Relaxed surfaces of Ca2MgO2Mn2N2 (I4/mmm)

Miller indices refer to the conventional cell with roughly a = 3.8 Å, c = 13.6 Å. A slab's termination, or an adsorbate's site, needn't be the most stable one. Unless it was free, the lattice is the bulk crystal's, which may come from another functional.

A (107) slab (12 Ca, 6 Mg, 12 Mn, 12 N and 12 O atoms, net moment 0.1 μB), relaxed in r2SCAN with the first 21 atoms held:
54
Lattice="3.7805 0 0 -1.8903 15.4193 0 0 0 26.4672" pbc="T T F"
N 0 9.864 11.096
Mn 0 7.719 11.193
Ca 1.89 12.244 11.392
Mg 0 14.618 11.678
O 1.89 14.618 11.678
Ca 0 1.572 11.965
Mn 1.89 6.097 12.164
N 1.89 3.952 12.26
O 0 12.996 12.649
N 0 6.62 13.038
Mn 0 4.475 13.134
Ca 1.89 8.999 13.333
Mg 0 11.373 13.619
O 1.89 11.373 13.619
Ca 1.89 13.748 13.906
Mn 1.89 2.853 14.105
N 1.89 0.708 14.201
O 0 9.751 14.59
N 0 3.376 14.979
Mn 0 1.231 15.075
Ca 1.89 5.755 15.274
Ca 0 8.868 7.224
Ca 0 4.357 7.252
O 0 6.654 7.741
N 1.89 10.113 8.349
Mn 1.89 12.204 8.377
Mg 1.89 6.513 8.487
O 1.89 4.49 8.589
N 0 12.778 9.202
Mn 0 10.783 9.328
Mg 1.89 2.484 9.433
Ca 1.89 15.229 9.385
O 0 2.616 9.709
Mn 1.89 9.213 10.184
Ca 0 4.731 10.285
O 1.89 0.701 10.367
N 1.89 7.143 10.424
O 1.89 8.061 15.617
Ca 1.89 10.468 15.756
Mg 0 8.209 16.078
Mn 0 15.113 16.07
N 0 13.031 16.184
N 0 0.038 16.707
O 0 6.362 16.911
Mn 1.89 13.534 17.011
Mg 0 4.081 17.057
O 1.89 4.416 17.123
Mn 0 11.763 17.729
N 0 9.749 17.824
Ca 1.89 6.371 18.092
N 1.89 11.894 18.119
Ca 1.89 2.096 18.258
Mn 1.89 9.913 18.524
O 0 2.923 18.66
